Relaxed structures: amorphous Zn57Sn25Ga18 oxide

A learned potential made each cell by melting and quenching, and DFT then relaxed it at 0 K.

A cell of the glass, with its volume free (Ga8O59Sn11Zn25), relaxed in r2SCAN+rVV10:
103
Lattice="10.6278 0 0 0 10.6278 0 0 0 10.6278" pbc="T T T"
O 9.158 1.676 0.04
O 1.131 0.869 0.159
O 7.237 10.124 0.351
Sn 7.166 1.552 0.534
O 0.658 3.711 0.529
Zn 9.131 3.983 0.53
Zn 6.436 6.551 0.497
Zn 4.225 4.324 0.592
Zn 3.12 0.997 0.697
O 2.969 5.854 0.728
Zn 9.978 7.781 0.756
O 5.217 8.003 0.859
Zn 1.226 9.73 1.017
Zn 0.024 1.864 1.375
Sn 1.104 5.486 1.438
O 9.718 5.558 1.628
Sn 3.375 7.773 1.583
O 5.641 1.07 1.744
O 7.749 3.158 1.699
Zn 7.402 8.834 1.815
O 3.239 9.726 2.024
O 1.27 7.442 2.095
O 4.605 3.784 2.369
O 6.965 6.065 2.415
O 9.192 8.172 2.568
O 2.811 1.614 2.662
Zn 6.438 4.292 2.824
O 0.577 9.976 2.872
O 10.237 1.938 3.226
O 1.563 4.541 3.235
Sn 4.743 1.934 3.281
Sn 8.789 6.286 3.28
O 3.851 6.764 3.315
O 6.355 8.693 3.358
Ga 0.382 8.27 3.649
Zn 1.465 2.543 3.677
Zn 8.488 2.677 3.678
Zn 2.506 10.384 3.655
Zn 3.587 4.773 3.765
Zn 9.878 0.163 4.075
O 6.553 2.741 4.158
Zn 5.933 6.95 4.167
O 9.105 4.469 4.279
O 10.53 6.619 4.361
O 4.694 0.27 4.479
Ga 6.345 10.022 4.524
O 7.955 0.475 4.582
O 5.404 5.121 4.775
O 2.035 8.525 4.772
Ga 0.373 4.867 4.868
O 3.961 2.869 5.034
O 7.825 6.916 5.011
Ga 3.219 7.139 5.03
O 1.593 0.53 5.367
O 10.146 9.249 5.389
O 1.177 3.251 5.527
O 2.352 5.629 5.678
O 4.819 7.633 5.776
Sn 5.777 3.526 5.934
Zn 8.352 5.425 6.048
Zn 8.574 8.335 6.114
Zn 3.879 0.93 6.181
O 6.77 9.557 6.33
O 9.377 2.003 6.456
Sn 1.321 9.4 6.499
Zn 2.915 3.874 6.618
Sn 7.761 0.782 6.656
O 10.158 5.082 6.732
O 5.931 1.617 6.798
Sn 0.839 1.757 6.837
O 7.385 4.112 7.026
O 3.342 9.819 7.007
Zn 1.124 5.958 7.266
O 2.864 2.021 7.522
Sn 4.836 8.614 7.466
O 4.723 3.872 7.704
O 1.049 7.819 7.671
Zn 9.332 3.565 7.788
O 0.578 0.047 7.877
O 8.634 7.699 7.932
O 8.478 0.189 8.419
O 2.171 4.807 8.448
O 3.643 7.252 8.427
O 0.268 2.555 8.625
Zn 4.123 5.455 8.725
Ga 4.432 2.092 8.879
O 6.072 8.873 8.927
Zn 6.774 4.159 8.959
Zn 9.353 6.347 9.103
Ga 1.926 7.512 9.29
Sn 8.07 9.051 9.338
O 8.68 4.562 9.378
Ga 10.283 0.553 9.501
O 6.232 2.387 9.604
Ga 1.619 3.419 9.572
O 4.189 0.462 9.777
O 5.561 5.208 10.078
O 0.47 6.552 10.123
O 3.298 2.924 10.222
O 9.955 9.426 10.219
O 2.438 8.661 10.545
O 8.096 7.452 10.626
Zn 5.16 9.689 10.566

A cell of the glass, with its volume free (Ga8O59Sn11Zn25), relaxed in r2SCAN+rVV10:
103
Lattice="10.8146 0 0 0 10.8146 0 0 0 10.8146" pbc="T T T"
Zn 6.29 7.19 0.044
O 0.877 7.374 0.06
Ga 4.136 4.554 0.18
O 2.978 10.797 0.341
O 8.411 6.862 0.377
O 9.384 2.189 0.646
Zn 3.799 8.984 0.627
Ga 6.734 10.28 0.716
O 4.361 2.528 0.794
Sn 7.49 2.78 0.812
O 1.044 2.089 0.855
Ga 10.503 0.735 0.979
O 8.518 10.079 1.073
Zn 10.743 3.685 1.503
Sn 2.831 1.6 1.552
O 4.613 4.889 1.887
O 3.12 7.742 1.927
Sn 1.14 7.392 2.039
O 10.204 8.295 1.965
O 7.777 4.324 2.153
O 6.325 7.284 2.188
Zn 8.083 6.29 2.281
O 5.821 10.135 2.316
O 0.869 5.409 2.397
O 6.571 2.118 2.556
O 0.075 0.215 2.736
Zn 4.533 6.549 2.755
Zn 9.252 9.894 2.883
Zn 5.889 3.995 2.978
O 3.322 0.48 3.191
O 2.521 2.947 3.296
O 10.108 3.111 3.275
Ga 6.304 8.73 3.414
Zn 5.557 0.691 3.588
Zn 1.655 10.275 3.592
Zn 8.133 2.564 3.681
Ga 1.786 4.565 3.759
O 8.155 8.628 3.813
O 9.158 6.175 3.95
O 1.367 8.406 3.888
O 8.587 0.697 4.153
Zn 10.54 1.43 4.345
Ga 9.832 4.559 4.436
O 3.026 5.769 4.379
O 4.675 7.906 4.396
O 5.633 4.898 4.605
Sn 3.029 1.769 4.9
Sn 2.781 7.609 4.992
O 4.988 1.689 5.111
O 6.226 9.859 5.064
O 1.46 0.609 5.209
O 0.658 4.482 5.238
O 8.381 3.756 5.307
Sn 9.125 7.714 5.293
Ga 7.849 10.6 5.578
Zn 4.143 4.645 5.764
Zn 6.993 5.119 5.889
O 0.06 7.165 6.029
Zn 5.748 8.152 6.024
O 10.218 1.928 6.238
O 2.932 3.216 6.289
O 7.488 7.046 6.278
O 9.183 9.518 6.297
Zn 0.88 3.296 6.726
O 2.673 8.049 6.863
O 7.431 0.931 7.012
Zn 5.6 1.794 6.956
Sn 8.556 2.746 7.165
O 6.647 3.514 7.227
O 4.636 5.775 7.239
Zn 10.553 0.307 7.297
Sn 0.687 7.799 7.772
O 5.433 8.367 7.868
O 9.474 4.32 8.046
O 0.777 9.751 8.074
Zn 7.463 8.009 8.152
O 4.636 0.844 8.322
O 1.197 2.579 8.453
O 1.828 6.266 8.513
Sn 3.829 7.095 8.481
Zn 5.941 4.787 8.563
O 9.379 1.521 8.663
Zn 2.817 3.317 8.807
Zn 4.786 9.884 8.876
Zn 7.957 0.316 8.999
O 7.087 6.318 8.981
O 9.913 7.244 8.968
O 4.581 3.644 9.32
O 8.193 9.292 9.355
O 3.195 8.751 9.465
Zn 10.491 2.848 9.589
Sn 8.791 5.482 9.599
Zn 1.766 10.11 9.752
Zn 4.923 1.753 9.944
O 7.423 3.981 10.08
Ga 1.176 5.701 10.185
O 4.609 6.291 10.207
O 6.762 1.106 10.553
O 2.337 4.402 10.626
O 10.433 4.67 10.56
O 5.636 9.113 10.619
O 0.035 10.175 10.638
Sn 9.59 8.556 10.766

A cell of the glass, with its volume free (Ga8O59Sn11Zn25), relaxed in r2SCAN+rVV10:
103
Lattice="10.7597 0 0 0 10.7597 0 0 0 10.7597" pbc="T T T"
O 5.458 5.649 0.221
O 3.967 1.087 0.34
O 0.847 5.206 0.417
Zn 2.727 2.869 0.493
O 6.624 2.909 0.715
O 9.563 3.393 0.736
Ga 9.808 7.73 0.854
O 1.182 1.896 1.03
O 8.691 6.207 1.038
Zn 4.212 7.246 0.959
O 6.767 10.592 0.999
O 6.091 7.929 1.095
O 3.145 9.039 1.156
O 9.105 0.948 1.51
Zn 5.629 4.303 1.6
O 8.87 9.111 1.711
O 3.941 3.453 1.94
Sn 7.29 1.65 2.05
Zn 4.267 1.475 2.247
O 2.728 6.615 2.208
O 0.199 7.366 2.338
Sn 0.952 5.476 2.378
O 0.765 10.097 2.41
Sn 6.827 9.065 2.524
Sn 1.897 8.494 2.629
Zn 9.816 2.955 2.658
Zn 1.321 1.216 2.842
Zn 8.243 5.557 2.905
O 6.306 5.352 3.047
Ga 9.746 10.422 2.985
O 5.845 1.033 3.244
O 7.948 3.018 3.395
O 9.995 4.834 3.357
O 1.672 4.045 3.561
Zn 3.582 4.288 3.607
O 2.998 1.189 3.661
O 10.347 1.363 3.805
O 7.75 7.431 3.784
O 5.32 8.468 3.83
O 7.883 10.227 3.806
Ga 5.798 6.668 4.205
O 2.237 8.48 4.611
O 3.924 5.973 4.741
O 10.105 9.482 4.772
Zn 6.683 0.612 5.031
O 4.448 3.273 5.146
Zn 0.383 4.214 5.051
Zn 8.078 3.3 5.238
Sn 8.453 8.542 5.286
Sn 3.487 1.5 5.545
O 0.728 6.071 5.545
Zn 10.029 1.071 5.724
Zn 5.01 9.215 5.663
Zn 0.98 9.52 5.795
O 6.282 6.004 5.904
O 5.002 0.351 5.967
Sn 2.461 6.968 5.967
O 1.942 0.367 6.134
O 8.083 1.482 6.069
O 0.144 2.802 6.338
Sn 4.702 4.843 6.343
O 6.955 9.333 6.296
O 8.657 4.39 6.641
O 3.969 8.059 6.825
O 8.793 7.462 6.99
O 2.952 5.4 7.23
Zn 10.453 6.471 7.17
O 2.971 2.335 7.381
O 1 8.115 7.356
O 10.535 10.74 7.418
Zn 7.481 5.755 7.466
Ga 1.453 1.129 7.787
Ga 9.881 3.471 7.77
Zn 7.675 1.151 7.916
O 5.529 4.393 8.067
Zn 7.512 8.731 8.129
Zn 1.841 4.052 8.302
O 0.039 5.027 8.473
Zn 4.422 2.613 8.642
Ga 4.475 8.121 8.602
O 6.193 7.354 8.73
Sn 0.277 9.378 8.842
O 6.102 1.892 8.898
O 0.711 2.407 8.951
O 8.881 2.431 8.985
O 7.488 10.402 9.098
O 1.887 10.537 9.177
O 7.955 5.229 9.38
Zn 4.409 5.276 9.425
O 4.526 9.718 9.441
Zn 7.202 3.383 9.67
O 3.204 3.8 9.679
O 3.457 7.009 9.722
Zn 5.752 0.363 10.043
Zn 1.693 6.537 10.145
O 8.51 8.191 10.063
O 10.064 10.581 10.184
O 0.41 7.976 10.283
Zn 9.747 4.961 10.389
Sn 7.106 6.727 10.514
Sn 10.332 1.814 10.569
Ga 3.139 10.295 10.551
Ga 8.347 10.027 10.748

A cell of the glass, with its volume free (Ga8O59Sn11Zn25), relaxed in r2SCAN+rVV10:
103
Lattice="10.6796 0 0 0 10.6796 0 0 0 10.6796" pbc="T T T"
Zn 1.317 7.745 0.125
Ga 8.288 8.063 0.091
O 4.592 0.23 0.177
Sn 3.914 5.003 0.183
O 1.492 9.769 0.27
O 8.188 4.921 0.476
Ga 10.078 5.51 0.451
Sn 8.874 2.741 0.653
Zn 10.154 10.313 0.678
O 9.892 7.409 0.781
Ga 5.743 9.148 0.941
O 4.703 3.225 1.013
Sn 5.826 1.568 1.078
O 2.209 1.902 1.181
Ga 6.573 5.883 1.285
O 6.975 7.729 1.35
Sn 2.783 0.055 1.532
O 2.489 4.555 1.501
O 4.711 6.061 1.884
O 7.374 2.407 1.983
O 4.151 9.09 2.106
O 6.521 10.418 2.12
O 1.549 7.704 2.316
O 10.022 2.348 2.37
Ga 3.312 2.998 2.386
O 10.377 5.279 2.377
Zn 3.454 7.339 2.463
O 9.68 9.782 2.485
Zn 10.285 7.73 2.645
O 4.202 1.036 2.7
Zn 1.552 5.642 2.774
O 7.011 5.384 3.022
O 1.661 0.035 3.303
Zn 10.224 0.723 3.541
Zn 6.907 3.425 3.521
Ga 8.178 9.42 3.568
O 4.967 3.329 3.741
Zn 4.724 5.2 3.675
Sn 10.253 3.743 3.798
Sn 5.096 10.089 3.758
O 2.195 3.359 3.939
O 8.881 7.625 3.911
O 2.966 6.112 4.116
O 6.531 8.635 4.116
Zn 1.738 8.929 4.083
Sn 7.206 6.705 4.508
O 8.45 3.537 4.6
Zn 1.996 1.499 4.699
O 3.609 9.139 4.947
O 8.895 10.472 4.948
O 5.934 0.59 5.002
O 0.057 2.116 4.975
O 0.394 5.202 4.973
O 5.41 6.224 5.185
O 0.493 8.288 5.329
Zn 5.12 2.353 5.467
Sn 2.325 4.789 5.57
Zn 9.967 6.758 5.557
O 8.25 5.811 5.946
Zn 3.96 7.459 5.963
O 3.414 1.489 6.11
Zn 7.48 0.586 6.215
O 1.12 0.242 6.33
Ga 8.099 3.945 6.44
O 6.882 2.438 6.481
O 4.117 4.025 6.502
Sn 10.211 9.649 6.506
Zn 3.055 10.297 6.501
O 2.563 6.337 6.874
O 8.85 8.212 6.891
O 1.543 3.524 6.958
Sn 0.076 2.071 7.081
Zn 5.363 5.457 7.077
O 9.333 0.628 7.44
O 5.298 7.39 7.504
O 9.468 3.473 7.563
Sn 3.187 2.676 7.849
O 6.815 4.488 7.863
Zn 7.035 8.36 7.884
O 6.724 10.368 7.943
O 0.343 9.059 8.324
O 3.483 9.707 8.301
Zn 6.463 2.628 8.397
Zn 9.923 7.466 8.477
O 4.758 1.727 8.619
Zn 1.948 5.736 8.606
O 1.553 1.592 8.681
Ga 5.084 10.535 8.934
Zn 4.213 7.787 9.039
Zn 1.653 10.281 8.969
Zn 8.354 0.431 9.13
O 3.013 4.166 9.248
O 8.091 7.168 9.185
Zn 7.466 5.357 9.352
O 0.39 6.308 9.569
O 5.657 8.853 9.832
O 7.216 1.945 10.115
O 3.022 6.83 10.189
O 5.732 5.577 10.281
O 9.95 1.286 10.415
Zn 1.042 2.424 10.45
O 8.468 9.8 10.496
O 10.413 3.806 10.551

A cell of the glass, with its volume free (Ga8O59Sn11Zn25), relaxed in r2SCAN+rVV10:
103
Lattice="10.7703 0 0 0 10.7703 0 0 0 10.7703" pbc="T T T"
O 7.353 8.001 0.136
O 1.759 2.973 0.213
Zn 7.115 6.079 0.174
O 0.713 7.701 0.36
O 3.56 8.278 0.62
O 5.029 5.695 0.748
O 5.617 10.066 0.847
Zn 10.748 9.382 0.994
O 8.98 10.234 1.034
O 9.45 2.377 1.054
Zn 3.456 2.692 1.207
Sn 0.216 3.849 1.249
Sn 2.281 6.83 1.297
Sn 3.695 10.045 1.643
Ga 7.368 9.384 1.672
O 6.276 3.001 1.816
O 7.467 5.342 1.903
O 1.488 5.197 2.05
O 1.604 9.845 2.054
Zn 8.113 3.457 2.196
O 3.275 1.083 2.35
Ga 5.447 4.551 2.273
Zn 8.845 0.911 2.727
O 7.092 7.874 2.8
O 0.761 2.584 2.856
O 3.821 3.688 2.863
O 9.777 4.692 2.853
O 10.031 7.77 2.914
Zn 5.258 7.34 3.031
Sn 8.576 6.433 3.122
O 3.232 6.874 3.064
O 7.361 10.569 3.084
Sn 1.347 0.707 3.202
O 4.468 9.222 3.37
Zn 2.576 4.959 3.664
O 5.508 5.563 3.823
O 10.291 0.173 3.881
O 8.485 2.512 3.88
Zn 3.964 2.27 4.226
Zn 10.239 3.263 4.205
Zn 5.985 10.172 4.261
Zn 3.132 8.241 4.467
Ga 10.747 8.09 4.56
O 2.361 1.096 4.807
O 5.421 1.192 4.852
O 1.457 9.059 4.911
Zn 7.103 2.097 5.113
O 7.964 6.155 5.071
Ga 6.346 5.274 5.425
O 2.147 5.088 5.455
O 10.624 6.526 5.57
Ga 9.674 10.605 5.597
O 9.393 8.787 5.735
O 0.231 3.064 6.005
O 8.344 0.963 6.249
O 6.429 3.625 6.211
O 6.006 9.663 6.183
O 3.62 2.751 6.289
Ga 0.519 4.949 6.423
O 3.558 7.963 6.382
Zn 4.646 0.436 6.482
O 5.292 6.141 6.615
Sn 1.91 1.658 6.655
Zn 3.329 5.856 6.728
Sn 8.985 6.923 6.743
Zn 2.065 9.216 6.765
O 0.206 0.309 6.89
Zn 9.722 2.12 7.198
O 2.997 0.041 7.346
Sn 5.43 8.057 7.268
Ga 5.037 3.195 7.397
O 9.527 5.065 7.383
Zn 7.189 10.759 7.543
O 7.36 7.606 7.71
O 5.639 1.48 7.959
O 1.493 5.479 7.96
O 1.541 2.34 8.44
O 4.091 4.442 8.459
O 1.489 8.478 8.529
Zn 10.689 9.796 8.484
O 9.836 7.63 8.552
O 5.731 9.693 8.828
O 8.719 10.296 8.762
O 9.347 2.441 8.975
O 4.568 7.385 9.04
Zn 8.987 4.338 9.132
Zn 2.185 3.962 9.206
Zn 8.182 8.51 9.273
Sn 0.634 6.645 9.375
Zn 2.982 8.97 9.548
O 7.162 4.665 9.702
Ga 4.349 5.679 9.792
Sn 5.276 0.654 9.853
Zn 1.753 1.209 9.994
O 0.215 0.05 10.201
Sn 9.087 0.958 10.285
O 2.509 5.888 10.272
O 7.116 1.305 10.365
O 4.579 2.446 10.421
O 10.442 5.051 10.368
Zn 5.501 8.42 10.437
O 3.321 10.737 10.358
Zn 6.464 3.156 10.638

A cell of the glass, with its volume free (Ga8O59Sn11Zn25), relaxed in r2SCAN+rVV10:
103
Lattice="10.7065 0 0 0 10.7065 0 0 0 10.7065" pbc="T T T"
O 7.491 1.192 0.014
Zn 7.864 5.848 0.007
O 7.12 8.694 0.073
O 2.527 2.566 0.311
O 2.518 10.221 0.419
Sn 0.294 6.644 0.663
Zn 8.928 8.805 0.716
Zn 0.492 10.544 0.684
O 4.23 7.507 0.895
Zn 10.058 2.947 0.96
O 5.626 3.141 1.026
O 0 8.673 1.411
O 5.402 10.214 1.384
O 6.889 6.305 1.565
Sn 6.003 8.095 1.733
Ga 3.293 3.227 1.877
Zn 5.883 1.447 1.999
Zn 3.409 10.451 2.144
Zn 6.039 4.733 2.155
O 9.604 6.143 2.162
O 1.55 6.176 2.153
O 4.102 4.833 2.35
O 1.056 0.416 2.524
Sn 3.4 6.742 2.634
O 4.027 1.677 2.779
O 7.758 8.732 2.821
O 7.512 1.086 2.94
O 9.923 3.156 2.872
O 1.886 3.46 3.15
Zn 0.344 4.861 3.063
O 2.763 8.788 3.063
Zn 0.881 9.25 3.133
O 5.121 7.561 3.461
O 6.844 3.839 3.669
Sn 9.066 7.166 3.787
Ga 7.092 10.227 3.792
Sn 0.834 1.856 3.883
Sn 8.333 2.545 4.1
O 5.239 10.47 4.145
O 10.351 8.601 4.489
O 9.784 1.196 4.625
O 3.017 6.203 4.62
Zn 4.012 8.928 4.607
O 10.524 5.875 4.719
Sn 4.145 1.321 4.867
O 2.232 0.895 5.029
Zn 2.572 4.328 5.056
Zn 5.847 4.254 5.192
O 7.796 6.671 5.178
Zn 1.27 7.204 5.375
O 0.929 3.19 5.541
O 7.77 9.908 5.483
O 4.173 3.228 5.561
Zn 9.712 10.199 5.553
O 7.02 1.91 5.66
O 8.82 3.743 5.776
Zn 6.988 8.194 5.997
O 2.378 8.723 5.975
Zn 4.124 6.795 6.141
O 5.135 8.49 6.199
Sn 10.539 4.681 6.435
O 5.685 5.483 6.626
Zn 6.612 0.257 6.73
O 4.696 0.705 6.749
O 1.568 5.648 6.691
O 0.057 0.132 7.053
Zn 0.923 1.862 7.089
Ga 7.852 2.774 7.061
Zn 7.564 5.92 7.172
Ga 1.287 9.504 7.274
Zn 4.138 9.545 7.463
Zn 4.356 2.55 7.632
O 0.249 7.976 7.614
O 7.832 7.859 7.803
O 9.214 5.264 7.897
O 6.343 3.158 8.094
O 3.75 6.877 8.089
O 2.5 1.951 8.204
O 0.52 3.619 8.158
Zn 1.787 6.653 8.275
O 8.991 2.31 8.399
Ga 4.86 5.439 8.41
O 7.357 0.005 8.462
O 2.548 9.905 8.577
Ga 9.456 8.161 8.653
O 3.924 4.018 8.947
Zn 6.341 7.767 9.079
Ga 9.73 3.993 9.222
O 4.963 9.093 9.24
O 6.45 5.858 9.259
Ga 8.977 0.728 9.422
Zn 2.039 3.753 9.43
O 4.919 1.281 9.716
O 9.638 9.712 9.708
Sn 2.925 0.924 9.803
Sn 6.552 2.877 10.04
O 1.693 7.168 10.074
Sn 6.17 10.432 10.124
O 9.349 7.042 10.202
Zn 3.196 8.433 10.176
O 8.279 3.917 10.505
O 10.36 1.399 10.594
O 0.198 4.577 10.683
